Relaxed point defects in SnGa3MgP5 (P1)

Each is one defect in a periodic cell, named by the atoms that it adds and removes. Nearby atoms may have rearranged, and its site needn't be the most stable one. Unless it was free, the lattice is the bulk crystal's, which may come from another functional.

P in place of one Ga atom (Ga23Mg8P41Sn8, charge +1, atomic moments summing to 0.5 μB), loosely relaxed in r2SCAN:
80
Lattice="-8.2398 -6.4862 -6.4966 8.2416 6.4862 -6.4988 4.4738 -12.9487 -0.0006" pbc="T T T"
Sn 4.452 -12.912 -12.977
Sn 2.212 -6.436 -12.98
P 1.505 -10.491 -10.621
P -0.739 -4.027 -10.599
P 5.068 -9.043 -10.48
P 2.336 -6.394 -10.467
P 2.834 -2.564 -10.487
P 0.097 0.073 -10.459
Ga -0.003 -12.072 -9.797
Mg 0.767 -8.251 -9.77
Ga -2.215 -5.633 -9.756
Mg -1.475 -1.783 -9.775
Ga 3.657 -10.822 -9.747
Sn 7.4 -9.536 -9.71
Ga 4.518 -6.854 -9.733
Ga 1.427 -4.34 -9.745
Sn 5.191 -3.022 -9.736
Ga 2.28 -0.39 -9.727
P -3.701 -13.257 -7.381
P -0.075 -12.112 -7.393
P 3.559 -10.764 -7.378
P 4.567 -6.796 -7.372
P -5.912 -6.697 -7.363
P -2.243 -5.681 -7.354
P 8.237 -5.659 -7.397
P 1.341 -4.291 -7.377
P 2.305 -0.321 -7.356
P 5.978 0.819 -7.343
P 6.701 4.657 -7.255
P -0.524 -15.85 -7.157
P -2.913 -9.49 -7.224
P 7.585 -9.491 -7.195
P 0.692 -8.322 -7.24
P 5.345 -3.022 -7.222
P -1.563 -1.896 -7.207
P 8.934 -1.812 -7.242
Ga 6.058 -5.164 -6.563
Mg -3.007 -15.494 -6.491
P 0.829 -14.201 -6.482
Sn 4.446 -12.912 -6.471
Ga -2.246 -11.632 -6.534
Ga 1.411 -10.461 -6.464
Mg 5.203 -9.063 -6.482
Mg -5.288 -9.012 -6.517
Ga -1.485 -7.772 -6.486
Ga 9 -7.731 -6.517
Sn 2.231 -6.46 -6.49
Ga -4.368 -5.142 -6.484
Ga 9.66 -3.955 -6.485
Mg 2.97 -2.59 -6.488
Ga 6.754 -1.27 -6.498
Ga 3.806 1.313 -6.526
Ga 7.407 2.509 -6.462
Ga -0.799 -4.057 -6.432
P 0.674 -14.254 -4.199
P -2.2 -11.736 -4.135
P 1.513 -10.511 -4.114
P -1.547 -7.721 -4.118
P 8.95 -7.662 -4.144
P -4.42 -5.27 -4.095
P 6.038 -5.237 -4.148
P -0.732 -4.05 -4.092
P 6.694 -1.226 -4.126
P 3.821 1.247 -4.106
P 4.574 -12.867 -3.962
P 2.333 -6.394 -3.975
P 2.833 -2.55 -3.966
P 5.095 -9.035 -3.948
Ga 0.014 -12.107 -3.313
Sn 7.476 -9.447 -3.252
Mg 0.769 -8.257 -3.271
Mg -1.45 -1.795 -3.291
Ga 3.672 -10.816 -3.225
Ga 4.517 -6.837 -3.249
Ga -2.215 -5.644 -3.233
Ga 1.434 -4.339 -3.227
Sn 5.195 -3.013 -3.244
Ga 2.293 -0.359 -3.23
P 3.596 -10.735 -0.863
P 1.327 -4.267 -0.865

Mg in place of one P atom (Ga24Mg9P39Sn8, charge +1), loosely relaxed in r2SCAN:
80
Lattice="-8.2398 -6.4862 -6.4966 8.2416 6.4862 -6.4988 4.4738 -12.9487 -0.0006" pbc="T T T"
Sn 0.027 -0.01 -12.967
Sn 2.164 -6.419 -12.932
Mg 4.857 -9.283 -11.354
P 1.402 -10.467 -10.563
P -0.771 -3.957 -10.579
P 4.674 -12.748 -10.456
P 2.832 -2.526 -10.459
P 2.247 -6.285 -10.447
Sn 7.315 -9.565 -9.855
Ga 4.415 -7.004 -9.886
Ga -0.066 -12.112 -9.702
Mg 0.763 -8.176 -9.711
Ga -2.187 -5.617 -9.726
Ga 1.384 -4.251 -9.709
Sn 5.193 -3.043 -9.728
Mg -1.422 -1.702 -9.729
Ga 2.395 -0.339 -9.689
Ga 3.348 -11.096 -9.542
P 4.558 -6.823 -7.447
P -3.718 -13.202 -7.31
P -0.015 -12.131 -7.314
P 3.574 -10.754 -7.284
P 7.604 -9.491 -7.265
P -5.886 -6.791 -7.341
P -2.232 -5.651 -7.335
P 8.228 -5.647 -7.349
P 1.341 -4.269 -7.347
P 2.35 -0.299 -7.327
P 6.017 0.824 -7.341
P -0.629 -15.986 -7.174
P -2.876 -9.493 -7.194
P 0.707 -8.3 -7.2
P 5.345 -3.025 -7.212
P -1.527 -1.818 -7.201
P 8.934 -1.818 -7.212
P 6.706 4.668 -7.209
Ga 6.032 -5.18 -6.583
Ga -2.166 -11.618 -6.475
Mg -5.257 -9.075 -6.477
Mg 5.274 -9.022 -6.487
Ga -1.473 -7.738 -6.462
Ga 8.984 -7.737 -6.509
Sn 2.254 -6.443 -6.501
Ga -4.386 -5.203 -6.466
Mg 2.982 -2.582 -6.48
Ga 6.743 -1.267 -6.478
Ga 3.842 1.342 -6.548
Ga 0.766 -14.2 -6.422
Ga 1.394 -10.428 -6.401
Ga -0.803 -3.977 -6.429
Ga 9.598 -3.953 -6.434
Sn 0.023 0.005 -6.425
Ga 7.423 2.517 -6.439
P 0.7 -14.22 -4.075
P -2.224 -11.773 -4.096
P -1.502 -7.766 -4.099
P 8.983 -7.631 -4.129
P -4.297 -5.292 -4.088
P 6.035 -5.202 -4.149
P -0.71 -4.035 -4.082
P 6.705 -1.212 -4.107
P 3.861 1.196 -4.134
P 1.5 -10.515 -4.044
P 2.317 -6.389 -3.977
P 2.851 -2.546 -3.958
P 5.147 -9.013 -3.9
P 0.116 0.072 -3.903
Ga -0.006 -12.149 -3.253
Sn 7.622 -9.517 -3.253
Ga 3.66 -10.835 -3.195
Mg 0.788 -8.264 -3.239
Ga 4.488 -6.73 -3.225
Ga -2.143 -5.678 -3.239
Ga 1.442 -4.322 -3.226
Sn 5.203 -2.986 -3.211
Mg -1.478 -1.804 -3.244
Ga 2.312 -0.367 -3.206
Mg 5.268 -8.989 -1.344
P 1.331 -4.266 -0.862
P 3.601 -10.714 -0.674

Mg in place of one P atom (Ga24Mg9P39Sn8, charge +3), loosely relaxed in r2SCAN:
80
Lattice="-8.2398 -6.4862 -6.4966 8.2416 6.4862 -6.4988 4.4738 -12.9487 -0.0006" pbc="T T T"
Sn 4.481 -12.862 -12.887
P 1.512 -10.523 -10.58
P 5.045 -9.054 -10.488
P -0.681 -4.053 -10.458
P 2.342 -6.36 -10.449
P 2.836 -2.574 -10.366
P 0.13 0.085 -10.399
Ga 0.038 -12.127 -9.762
Mg 0.79 -8.258 -9.82
Ga 4.539 -6.85 -9.771
Ga 3.66 -10.81 -9.703
Sn 7.376 -9.529 -9.741
Ga -2.19 -5.684 -9.689
Sn 5.219 -3.033 -9.702
Mg -1.445 -1.769 -9.732
Ga 2.313 -0.369 -9.678
Ga 1.496 -4.364 -9.578
P -0.024 -12.211 -7.373
P -5.951 -6.96 -7.363
P 4.625 -6.831 -7.415
P -3.805 -13.189 -7.339
P 3.576 -10.778 -7.335
P 0.66 -8.428 -7.29
P -2.252 -5.716 -7.301
P 8.276 -5.626 -7.35
P 2.363 -0.331 -7.31
P 6.055 0.792 -7.318
P -0.7 -16.061 -7.21
P -2.873 -9.545 -7.175
P 7.621 -9.512 -7.233
P 1.351 -4.385 -7.163
P 5.384 -3.059 -7.19
P -1.54 -1.844 -7.207
P 8.99 -1.705 -7.171
P 6.881 4.575 -7.228
Sn 2.277 -6.676 -6.582
Mg -3.089 -15.481 -6.511
Ga 0.718 -14.294 -6.512
Sn 4.476 -12.938 -6.475
Ga -2.175 -11.702 -6.531
Ga 1.399 -10.536 -6.454
Mg 5.239 -9.086 -6.484
Ga -1.455 -7.791 -6.454
Ga 8.982 -7.75 -6.51
Ga -4.414 -5.243 -6.502
Ga 6.076 -5.204 -6.527
Mg 3.028 -2.593 -6.463
Ga 6.789 -1.318 -6.472
Sn 10.306 0.42 -6.498
Ga 3.861 1.317 -6.525
Ga -0.882 -3.971 -6.449
Ga 9.688 -3.907 -6.423
Mg -5.191 -9.212 -6.334
Ga 7.408 2.418 -6.272
Ga 1.523 -4.461 -4.258
P 0.534 -14.18 -4.155
P -2.184 -11.722 -4.119
P 1.517 -10.529 -4.1
P -1.519 -7.724 -4.09
P 8.974 -7.722 -4.14
P 2.376 -6.558 -4.063
P -4.399 -5.275 -4.094
P 6.069 -5.288 -4.124
P 6.685 -1.257 -4.101
P 3.883 1.268 -4.115
P 5.089 -9.056 -3.96
P -0.74 -3.963 -4.02
P 0.106 0.029 -3.931
P 2.875 -2.575 -3.843
Mg -1.715 -1.67 -3.327
Ga 2.336 -0.245 -3.273
Ga -0.004 -12.074 -3.242
Ga 3.667 -10.825 -3.216
Sn 7.449 -9.483 -3.227
Mg 0.754 -8.309 -3.186
Ga 4.557 -6.858 -3.19
Ga -2.194 -5.662 -3.212
Sn 5.284 -3.084 -3.179
Mg 0.783 -2.435 -2.208
P 3.58 -10.765 -0.862

Mg in place of one P atom (Ga24Mg9P39Sn8, charge +5), relaxed in r2SCAN:
80
Lattice="-8.2398 -6.4862 -6.4966 8.2416 6.4862 -6.4988 4.4738 -12.9487 -0.0006" pbc="T T T"
Sn 2.281 -6.434 -12.925
P 1.503 -10.483 -10.585
P 4.482 -12.849 -10.503
P 5.056 -9.061 -10.465
P -0.698 -3.994 -10.511
P 2.357 -6.392 -10.436
P 2.857 -2.566 -10.441
Sn 5.228 -3.272 -9.876
Sn 7.413 -9.441 -9.756
Ga -2.227 -5.609 -9.795
Ga 2.119 -0.357 -9.811
Ga 0.024 -12.069 -9.734
Ga 3.64 -10.796 -9.7
Mg 0.809 -8.251 -9.695
Ga 4.524 -6.893 -9.717
Ga 1.474 -4.365 -9.678
Mg -1.513 -1.75 -9.742
Mg 4.564 -0.799 -8.664
P -3.666 -13.253 -7.374
P 0.019 -12.127 -7.357
P 4.562 -6.744 -7.367
P -2.234 -5.65 -7.367
P 2.351 -0.29 -7.385
P 3.599 -10.738 -7.349
P -5.915 -6.822 -7.339
P 8.228 -5.611 -7.335
P 1.372 -4.282 -7.348
P 5.331 -2.953 -7.294
P 9.072 -1.835 -7.261
P -0.652 -15.955 -7.171
P -2.889 -9.523 -7.165
P 7.639 -9.404 -7.247
P 0.727 -8.315 -7.177
P -1.552 -1.808 -7.247
P 6.677 4.737 -7.227
Ga -2.142 -11.675 -6.574
Ga -4.438 -5.165 -6.617
Ga -0.789 -3.919 -6.55
Sn -3.761 -19.327 -6.515
Mg -3.033 -15.509 -6.482
Ga 0.75 -14.2 -6.48
Mg -5.277 -9.095 -6.501
Mg 5.211 -9.005 -6.49
Ga -1.462 -7.765 -6.544
Sn 2.236 -6.446 -6.454
Ga 6.062 -5.202 -6.483
Sn 4.372 -12.912 -6.428
Ga 1.429 -10.471 -6.428
Ga 8.99 -7.656 -6.4
Ga 9.718 -4.005 -6.43
Mg 2.946 -2.6 -6.405
Ga 7.045 -1.755 -6.267
Ga 3.295 1.519 -6.296
Ga 7.708 2.926 -6.245
P -2.109 -11.893 -4.168
P -0.651 -3.932 -4.174
P 0.708 -14.186 -4.113
P 1.51 -10.513 -4.089
P -1.558 -7.766 -4.051
P 8.91 -7.675 -4.073
P -4.493 -5.246 -4.127
P 6.055 -5.225 -4.098
P 6.706 -1.249 -4.053
P 5.075 -9.017 -3.982
P 2.353 -6.394 -3.953
Ga -2.183 -5.547 -4.007
P 3.763 1.262 -4.043
P 4.576 -12.854 -3.94
P 2.843 -2.548 -3.928
Mg 0.821 -8.26 -3.288
Mg -1.48 -1.75 -3.252
Ga 0.077 -12.113 -3.216
Ga 3.672 -10.779 -3.245
Sn 7.396 -9.432 -3.173
Ga 4.531 -6.843 -3.231
Ga 1.478 -4.358 -3.247
Sn 5.178 -3.046 -3.178
Ga 2.259 -0.387 -3.19
P 3.594 -10.712 -0.892
P 1.288 -4.332 -0.88

Mg in place of one P atom (Ga24Mg9P39Sn8, charge -1), loosely relaxed in r2SCAN:
80
Lattice="-8.2398 -6.4862 -6.4966 8.2416 6.4862 -6.4988 4.4738 -12.9487 -0.0006" pbc="T T T"
P 1.511 -10.481 -10.617
P 2.793 -2.617 -10.621
P 4.574 -12.848 -10.5
P -0.731 -3.993 -10.483
P 5.102 -9.025 -10.445
P 2.395 -6.429 -10.356
Ga 0.012 -12.067 -9.752
Sn 5.163 -3.024 -9.796
Ga 2.283 -0.417 -9.81
Ga 3.676 -10.803 -9.739
Sn 7.454 -9.495 -9.721
Mg 0.811 -8.252 -9.727
Ga 4.566 -6.836 -9.672
Ga -2.21 -5.607 -9.721
Ga 1.444 -4.364 -9.681
Mg -1.462 -1.743 -9.72
P -0.001 -12.138 -7.352
P 3.58 -10.761 -7.369
P -5.941 -6.95 -7.373
P 2.365 -0.267 -7.434
P -3.574 -13.352 -7.335
P 4.578 -6.771 -7.315
P -2.246 -5.7 -7.326
P 8.19 -5.584 -7.347
P 1.342 -4.313 -7.324
P 5.371 -2.974 -7.276
P 6.114 0.909 -7.327
P -0.619 -16.052 -7.21
P -3.108 -9.544 -7.207
P 7.608 -9.465 -7.205
P 0.64 -8.351 -7.204
P -1.521 -1.836 -7.19
P 9.023 -1.674 -7.204
P 6.63 4.742 -7.202
Mg -5.885 -9.589 -6.849
Mg 2.99 -2.559 -6.655
Ga -2.188 -11.642 -6.57
Ga -4.431 -5.282 -6.555
Mg -2.974 -15.579 -6.459
Ga 0.751 -14.244 -6.476
Sn 4.503 -12.919 -6.488
Ga 1.422 -10.468 -6.453
Mg 5.221 -9.058 -6.505
Ga -1.581 -7.824 -6.486
Ga 8.96 -7.654 -6.476
Ga 6.028 -5.106 -6.519
Ga 9.652 -3.903 -6.489
Ga 6.787 -1.238 -6.489
Ga 3.877 1.356 -6.541
Sn -5.84 -12.716 -6.365
Sn 2.206 -6.485 -6.423
Ga -0.812 -4.003 -6.405
Ga 7.745 2.832 -6.306
P 3.014 -2.338 -4.185
P 0.703 -14.175 -4.1
P -2.175 -11.729 -4.137
P 1.528 -10.502 -4.097
P -1.537 -7.721 -4.111
P 8.936 -7.658 -4.103
P -4.419 -5.261 -4.137
P 6.042 -5.207 -4.111
P 6.765 -1.182 -4.107
P 3.846 1.306 -4.124
P 5.082 -9.007 -3.989
P -0.625 -4.031 -4.042
P 0.122 0.09 -3.968
P 2.331 -6.252 -3.899
Mg 0.822 -8.252 -3.272
Ga -2.224 -5.611 -3.271
Ga 0.011 -12.079 -3.244
Ga 3.696 -10.795 -3.242
Sn 7.439 -9.444 -3.225
Ga 4.506 -6.828 -3.194
Sn 5.251 -2.958 -3.232
Mg -1.446 -1.794 -3.236
Ga 2.323 -0.29 -3.242
Ga 1.766 -3.972 -3.137
Mg 0.391 -5.394 -1.61
P 3.58 -10.704 -0.882
Sn 4.441 -12.884 -0.028

Mg in place of one P atom (Ga24Mg9P39Sn8, charge -3), loosely relaxed in r2SCAN:
80
Lattice="-8.2398 -6.4862 -6.4966 8.2416 6.4862 -6.4988 4.4738 -12.9487 -0.0006" pbc="T T T"
Sn 2.207 -6.432 -12.916
Sn 0.021 -0.003 -12.932
Mg 5.051 -9.047 -11.468
P -0.791 -4.024 -10.569
P 1.462 -10.538 -10.546
P 2.839 -2.564 -10.465
P 2.36 -6.339 -10.422
P 0.115 -0.024 -10.436
Ga 3.798 -10.732 -9.918
Ga 4.667 -6.975 -9.907
Mg 0.849 -8.257 -9.756
Ga -2.245 -5.676 -9.751
Ga 0.004 -12.138 -9.743
Sn 7.218 -9.447 -9.737
Ga 1.391 -4.326 -9.742
Sn 5.214 -2.966 -9.739
Mg -1.523 -1.768 -9.734
Ga 2.313 -0.377 -9.723
P 3.609 -10.723 -7.447
P -5.895 -6.753 -7.358
P 4.578 -6.84 -7.433
P 1.316 -4.278 -7.365
P 2.273 -0.324 -7.362
P -3.689 -13.263 -7.313
P -0.02 -12.159 -7.326
P -2.353 -5.601 -7.333
P 8.211 -5.623 -7.347
P 6.027 0.8 -7.346
P -2.902 -9.494 -7.218
P 7.673 -9.512 -7.176
P 0.675 -8.286 -7.225
P 5.337 -3.025 -7.208
P -1.679 -1.843 -7.194
P 8.949 -1.823 -7.214
P 6.744 4.652 -7.24
Ga 3.832 1.286 -6.574
Sn 4.389 -12.911 -6.506
Ga -2.158 -11.613 -6.484
Ga 1.449 -10.451 -6.497
Mg 5.297 -9.086 -6.474
Mg -5.278 -9.037 -6.49
Ga -1.522 -7.7 -6.49
Ga 9.02 -7.732 -6.523
Sn 2.257 -6.451 -6.512
Ga 6.022 -5.201 -6.544
Ga -0.857 -3.962 -6.462
Mg 2.952 -2.571 -6.488
Ga 6.763 -1.283 -6.466
P -1.038 -15.908 -6.389
Ga 9.606 -3.969 -6.38
Ga 7.404 2.515 -6.429
Ga 0.624 -14.228 -6.256
Ga -4.52 -5.103 -6.334
P 8.958 -7.649 -4.195
P 3.864 1.135 -4.219
P -2.155 -11.622 -4.096
P 1.521 -10.466 -4.127
P -1.491 -7.694 -4.119
P 6.028 -5.266 -4.117
P -0.739 -4.011 -4.103
P 6.755 -1.259 -4.089
P 2.292 -6.381 -3.984
P -4.363 -5.277 -3.972
P 2.836 -2.568 -3.955
P 0.137 0.077 -3.984
P 0.746 -14.133 -3.928
P 5.157 -9.045 -3.92
Ga 3.65 -10.84 -3.256
Mg 0.788 -8.258 -3.251
Ga 0.036 -12.048 -3.236
Ga 4.471 -6.822 -3.249
Ga -2.185 -5.644 -3.232
Ga 1.41 -4.33 -3.226
Sn 5.21 -3.027 -3.243
Mg -1.43 -1.758 -3.25
Ga 2.332 -0.35 -3.243
Sn 7.776 -9.573 -3.049
Mg 5.323 -9.106 -1.416
P 1.329 -4.278 -0.851
P 3.549 -10.77 -0.811

Mg in place of one P atom (Ga24Mg9P39Sn8, charge +2, atomic moments summing to 0.5 μB), loosely relaxed in r2SCAN:
80
Lattice="-8.2398 -6.4862 -6.4966 8.2416 6.4862 -6.4988 4.4738 -12.9487 -0.0006" pbc="T T T"
Sn 4.456 -12.856 -12.913
P 1.51 -10.531 -10.584
P 5.054 -9.059 -10.47
P -0.655 -4.053 -10.54
P 2.359 -6.395 -10.419
P 2.827 -2.586 -10.39
P 0.119 0.082 -10.414
Ga 0.032 -12.126 -9.753
Mg 0.783 -8.27 -9.814
Mg -1.443 -1.798 -9.764
Ga 3.658 -10.817 -9.703
Sn 7.387 -9.536 -9.726
Ga 4.546 -6.855 -9.743
Ga -2.173 -5.657 -9.721
Sn 5.203 -3.027 -9.705
Ga 2.304 -0.38 -9.697
Ga 1.483 -4.377 -9.599
P -0.015 -12.197 -7.364
P 4.624 -6.814 -7.387
P -3.716 -13.258 -7.339
P 3.578 -10.774 -7.335
P 0.644 -8.431 -7.281
P -5.951 -6.972 -7.338
P -2.245 -5.716 -7.321
P 8.235 -5.609 -7.346
P 2.381 -0.311 -7.325
P 6.12 0.856 -7.307
P -0.672 -16.074 -7.213
P -2.935 -9.55 -7.152
P 7.619 -9.507 -7.22
P 1.351 -4.375 -7.179
P 5.368 -3.008 -7.189
P -1.531 -1.837 -7.224
P 9.011 -1.723 -7.161
P 6.755 4.675 -7.226
Sn 2.26 -6.665 -6.578
Mg -3.044 -15.519 -6.488
Ga 0.726 -14.288 -6.519
Sn 4.492 -12.931 -6.478
Sn -6.074 -12.618 -6.488
Ga -2.172 -11.698 -6.532
Mg 5.242 -9.083 -6.491
Ga -1.485 -7.801 -6.455
Ga 8.964 -7.714 -6.508
Ga -4.41 -5.262 -6.509
Ga 6.056 -5.154 -6.524
Ga -0.879 -3.969 -6.454
Mg 3.009 -2.576 -6.453
Ga 6.81 -1.276 -6.481
Ga 3.909 1.329 -6.528
Ga 1.408 -10.53 -6.446
Mg -5.344 -9.336 -6.376
Ga 9.671 -3.915 -6.433
Ga 7.652 2.527 -6.418
P 0.529 -14.179 -4.161
Ga 1.51 -4.469 -4.21
P -2.191 -11.718 -4.118
P 1.514 -10.532 -4.093
P -1.52 -7.726 -4.09
P 8.957 -7.718 -4.132
P 2.376 -6.564 -4.051
P -4.397 -5.28 -4.096
P 6.062 -5.276 -4.121
P 6.678 -1.257 -4.101
P 3.874 1.247 -4.112
P 5.091 -9.063 -3.971
P -0.753 -3.96 -4.025
P 0.106 0.036 -3.935
P 2.851 -2.58 -3.83
Mg -1.716 -1.642 -3.317
Ga -0.016 -12.075 -3.237
Ga 3.669 -10.823 -3.213
Sn 7.449 -9.496 -3.23
Mg 0.751 -8.315 -3.173
Ga 4.57 -6.871 -3.19
Ga -2.197 -5.666 -3.193
Sn 5.265 -3.077 -3.162
Ga 2.32 -0.266 -3.235
Mg 0.722 -2.533 -2.11
P 3.576 -10.74 -0.86

Mg in place of one P atom (Ga24Mg9P39Sn8, charge +4, atomic moments summing to 0.4 μB), relaxed in r2SCAN:
80
Lattice="-8.2398 -6.4862 -6.4966 8.2416 6.4862 -6.4988 4.4738 -12.9487 -0.0006" pbc="T T T"
Sn 2.266 -6.449 -12.936
P 1.512 -10.503 -10.592
P 4.551 -12.851 -10.482
P 5.059 -9.037 -10.473
P -0.721 -4 -10.529
P 2.822 -2.579 -10.482
P 2.345 -6.404 -10.444
Sn 7.415 -9.452 -9.766
Ga -2.237 -5.61 -9.779
Sn 5.18 -3.148 -9.838
Mg -1.49 -1.733 -9.754
Ga 2.223 -0.391 -9.796
Ga 0.022 -12.082 -9.738
Ga 3.663 -10.802 -9.719
Mg 0.812 -8.271 -9.708
Ga 4.529 -6.859 -9.728
Ga 1.455 -4.37 -9.707
Mg 4.841 -0.533 -8.142
P -3.672 -13.254 -7.37
P 0.002 -12.129 -7.356
P 3.59 -10.747 -7.364
P -5.918 -6.822 -7.362
P 4.554 -6.757 -7.371
P -2.247 -5.656 -7.372
P 1.345 -4.294 -7.368
P 2.338 -0.31 -7.385
P 8.223 -5.622 -7.346
P 5.324 -2.991 -7.261
P 9.043 -1.845 -7.265
P -0.657 -15.962 -7.196
P -2.904 -9.521 -7.183
P 7.61 -9.419 -7.25
P 0.716 -8.322 -7.192
P -1.553 -1.815 -7.25
P 6.678 4.724 -7.237
Ga -2.16 -11.661 -6.553
Ga -4.44 -5.17 -6.611
Sn -3.754 -19.349 -6.493
Mg -3.037 -15.518 -6.493
Ga 0.744 -14.206 -6.491
Mg -5.297 -9.102 -6.526
Mg 5.198 -9.028 -6.491
Ga -1.477 -7.762 -6.549
Sn 2.225 -6.452 -6.466
Ga 6.064 -5.221 -6.488
Ga -0.815 -3.94 -6.539
Sn 4.389 -12.915 -6.445
Ga 1.426 -10.474 -6.435
Ga 8.983 -7.677 -6.432
Ga 9.701 -4.011 -6.435
Mg 2.926 -2.619 -6.43
Ga 3.469 1.47 -6.369
Ga 7.001 -1.662 -6.29
Ga 7.662 2.866 -6.278
P -0.674 -3.935 -4.162
P 0.695 -14.178 -4.124
P -2.147 -11.799 -4.146
P 1.512 -10.516 -4.094
P -1.548 -7.749 -4.089
P 8.92 -7.682 -4.094
P -4.479 -5.243 -4.15
P 6.055 -5.231 -4.103
P 6.709 -1.242 -4.053
P 3.777 1.251 -4.071
P 4.579 -12.855 -3.955
P 5.074 -9.02 -3.982
P 2.349 -6.397 -3.962
P 2.841 -2.56 -3.945
Ga -2.192 -5.549 -3.822
Mg 0.807 -8.265 -3.296
Ga 1.459 -4.359 -3.261
Mg -1.486 -1.736 -3.264
Ga 0.045 -12.104 -3.235
Ga 3.675 -10.79 -3.243
Sn 7.408 -9.444 -3.2
Ga 4.529 -6.844 -3.23
Sn 5.179 -3.043 -3.193
Ga 2.264 -0.392 -3.215
P 3.586 -10.734 -0.885
P 1.279 -4.348 -0.896

Ga in place of one P atom (Ga25Mg8P39Sn8, charge -1, atomic moments summing to 0.6 μB), relaxed in r2SCAN:
80
Lattice="-8.2398 -6.4862 -6.4966 8.2416 6.4862 -6.4988 4.4738 -12.9487 -0.0006" pbc="T T T"
P 1.511 -10.519 -10.598
P 5.07 -9.035 -10.481
P 2.337 -6.386 -10.477
P -0.727 -4.023 -10.536
P 2.857 -2.554 -10.47
P 0.112 0.079 -10.468
Ga 0.013 -12.11 -9.752
Mg 0.783 -8.26 -9.772
Ga -2.234 -5.657 -9.759
Mg -1.48 -1.761 -9.773
Ga 3.67 -10.82 -9.73
Sn 7.432 -9.505 -9.741
Ga 4.518 -6.848 -9.738
Ga 1.452 -4.329 -9.724
Sn 5.228 -3.004 -9.729
Ga 2.308 -0.354 -9.734
P -3.677 -13.265 -7.371
P -0.018 -12.131 -7.35
P 3.568 -10.777 -7.366
P -5.906 -6.818 -7.38
P 4.544 -6.779 -7.372
P -2.252 -5.668 -7.365
P 8.237 -5.637 -7.356
P 1.355 -4.26 -7.368
P 2.358 -0.253 -7.366
Ga 5.998 0.772 -7.412
P -1.553 -1.825 -7.252
P -0.661 -15.97 -7.215
P -2.907 -9.525 -7.221
P 7.525 -9.417 -7.225
P 0.717 -8.306 -7.249
P 5.391 -3.026 -7.211
P 8.998 -1.883 -7.221
P 6.706 4.67 -7.222
Ga -4.436 -5.172 -6.557
Sn -3.755 -19.407 -6.484
Mg -3.039 -15.536 -6.501
Ga 0.753 -14.22 -6.488
Sn 4.48 -12.94 -6.498
Ga -2.188 -11.649 -6.531
Ga 1.417 -10.45 -6.458
Mg -5.282 -9.091 -6.495
Mg 5.165 -9.044 -6.503
Ga -1.483 -7.776 -6.532
Ga 8.985 -7.722 -6.51
Sn 2.218 -6.432 -6.479
Ga 6.055 -5.167 -6.548
Ga -0.817 -3.965 -6.5
Ga 9.701 -3.991 -6.456
Mg 3.012 -2.539 -6.524
Ga 6.837 -1.263 -6.48
Sn 10.463 0.025 -6.499
Ga 3.844 1.43 -6.519
Ga 7.409 2.563 -6.366
P -1.541 -7.717 -4.187
P -4.429 -5.249 -4.177
P -0.73 -4.027 -4.169
P 0.693 -14.19 -4.116
P -2.187 -11.733 -4.121
P 1.496 -10.497 -4.101
P 8.917 -7.704 -4.13
P 6.052 -5.256 -4.132
P 6.705 -1.266 -4.093
P 3.793 1.247 -4.11
P 5.066 -9.036 -3.982
P 2.328 -6.395 -3.963
P 2.839 -2.563 -3.994
P 0.086 0.068 -3.978
Ga 0.017 -12.105 -3.255
Mg 0.743 -8.249 -3.252
Ga -2.22 -5.63 -3.294
Ga 1.408 -4.33 -3.259
Mg -1.464 -1.813 -3.262
Ga 3.662 -10.822 -3.248
Sn 7.422 -9.493 -3.227
Ga 4.517 -6.848 -3.241
Sn 5.194 -3.037 -3.237
Ga 2.277 -0.374 -3.247
P 3.601 -10.773 -0.882
P 1.297 -4.303 -0.88

Sn in place of one Ga atom (Ga23Mg8P40Sn9, charge -1), relaxed in r2SCAN:
80
Lattice="-8.2398 -6.4862 -6.4966 8.2416 6.4862 -6.4988 4.4738 -12.9487 -0.0006" pbc="T T T"
Sn 4.469 -12.916 -12.979
Sn 2.243 -6.429 -12.978
P 1.471 -10.495 -10.606
P -0.756 -3.982 -10.565
P 4.558 -12.815 -10.467
P 4.933 -8.967 -10.52
P 2.312 -6.318 -10.471
P 2.816 -2.499 -10.504
Ga 0.017 -12.119 -9.754
Sn 7.312 -9.459 -9.753
Mg 0.809 -8.231 -9.787
Mg -1.466 -1.734 -9.76
Ga 2.264 -0.342 -9.753
Ga 3.625 -10.771 -9.735
Ga 4.48 -6.813 -9.746
Ga -2.223 -5.611 -9.739
Ga 1.418 -4.274 -9.748
Sn 5.168 -3.084 -9.717
P -3.678 -13.269 -7.383
P -0.006 -12.138 -7.36
P 3.577 -10.753 -7.365
P -5.921 -6.808 -7.383
P 4.563 -6.768 -7.382
P 8.228 -5.642 -7.368
P 1.346 -4.277 -7.375
P 2.339 -0.299 -7.387
P 0.741 -8.317 -7.264
P -2.255 -5.67 -7.338
P -0.669 -15.966 -7.218
P -2.887 -9.531 -7.247
P 7.587 -9.476 -7.212
P 5.361 -3.007 -7.166
P -1.542 -1.826 -7.235
P 8.955 -1.81 -7.215
P 6.008 0.838 -7.214
P 6.704 4.667 -7.232
Ga -1.455 -7.803 -6.567
Ga -4.446 -5.168 -6.585
Mg -3.059 -15.536 -6.515
Ga 0.745 -14.224 -6.482
Sn 4.475 -12.92 -6.496
Ga -2.172 -11.661 -6.542
Ga 1.418 -10.456 -6.458
Mg -5.254 -9.061 -6.513
Mg 5.209 -9.04 -6.503
Ga 8.993 -7.728 -6.492
Sn 2.229 -6.44 -6.498
Ga 6.064 -5.163 -6.534
Ga -0.813 -3.967 -6.495
Ga 9.665 -3.968 -6.46
Mg 2.972 -2.568 -6.5
Ga 3.798 1.339 -6.521
Ga 6.78 -1.282 -6.433
Ga 7.433 2.566 -6.406
P -1.395 -7.988 -4.216
P -4.502 -5.206 -4.177
P 0.671 -14.202 -4.114
P -2.176 -11.772 -4.144
P 1.521 -10.529 -4.111
P 8.945 -7.697 -4.128
P 6.068 -5.291 -4.133
P -0.664 -3.966 -4.135
P 6.711 -1.212 -4.074
P 3.815 1.221 -4.117
P 5.064 -9.034 -3.986
P 2.344 -6.377 -3.978
P 2.839 -2.544 -3.987
P 0.111 0.062 -3.98
Ga 0.013 -12.112 -3.268
Ga 3.679 -10.836 -3.258
Sn -2.196 -5.768 -3.278
Sn 5.207 -3.047 -3.272
Mg -1.49 -1.762 -3.258
Sn 7.43 -9.484 -3.247
Mg 0.883 -8.296 -3.235
Ga 4.523 -6.862 -3.244
Ga 1.468 -4.316 -3.223
Ga 2.287 -0.385 -3.236
P 3.57 -10.766 -0.888
P 1.326 -4.266 -0.861
